Relaxed surfaces of CaTeO3 (R-3)

Miller indices refer to the conventional cell with roughly a = 5.7 Å, c = 18.7 Å. A slab's termination, or an adsorbate's site, needn't be the most stable one. Unless it was free, the lattice is the bulk crystal's, which may come from another functional.

A (0001) slab (6 Ca, 18 O and 6 Te atoms), relaxed in r2SCAN+rVV10:
30
Lattice="5.569 0 0 -2.7845 4.8229 0 0 0 31.4801" pbc="T T F"
Te 0 0 7.331
O 1.672 0.008 8.159
O 4.726 1.444 8.159
O 1.955 3.371 8.159
Ca 2.784 1.608 9.445
Ca 0 3.215 9.408
O 0.828 1.456 10.7
O -1.937 3.378 10.7
O 1.109 4.811 10.7
Te 0 0 11.537
Te 0 3.215 13.632
O -0.82 1.755 14.47
O 1.675 3.235 14.47
O -0.855 4.656 14.47
Ca 2.784 1.608 15.702
Ca 0 0 15.778
O 0.855 1.775 17.01
O -1.675 3.195 17.01
O 0.82 4.676 17.01
Te 0 3.215 17.848
Te 2.784 1.608 19.943
O 1.957 0.151 20.78
O 4.46 1.619 20.78
O 1.937 3.053 20.78
Ca 0 0 22.035
Ca 0 3.215 22.072
O 3.627 0.164 23.321
O 1.113 1.6 23.321
O 3.614 3.06 23.321
Te 2.784 1.608 24.149

A (0001) slab (8 Ca, 24 O and 8 Te atoms), relaxed in r2SCAN+rVV10 with the first 12 atoms held:
40
Lattice="5.569 0 0 -2.7845 4.8229 0 0 0 37.6179" pbc="T T F"
Ca 2.784 1.608 15.694
Ca 0 0 15.787
O 0.851 1.781 17.005
O -1.667 3.195 17.005
O 0.816 4.669 17.005
Te 0 3.215 17.832
Te 2.784 1.608 19.786
O 1.968 0.153 20.613
O 4.452 1.628 20.613
O 1.933 3.042 20.613
Ca 0 0 21.831
Ca 0 3.215 21.924
Te 0 0 7.331
O 1.672 0.008 8.159
O 4.726 1.444 8.159
O 1.955 3.371 8.159
Ca 2.784 1.608 9.445
Ca 0 3.215 9.408
O 0.828 1.456 10.7
O -1.937 3.378 10.7
O 1.109 4.811 10.7
Te 0 0 11.537
Te 0 3.215 13.632
O -0.82 1.755 14.47
O 1.675 3.235 14.47
O -0.855 4.656 14.47
O 3.639 0.167 23.148
O 1.11 1.588 23.148
O 3.605 3.068 23.148
Te 2.784 1.608 23.985
Te 0 0 26.081
O 1.675 0.011 26.918
O 4.721 1.445 26.918
O 1.957 3.366 26.918
Ca 2.784 1.608 28.21
Ca 0 3.215 28.173
O 0.829 1.452 29.459
O -1.942 3.379 29.459
O 1.113 4.815 29.459
Te 0 0 30.287
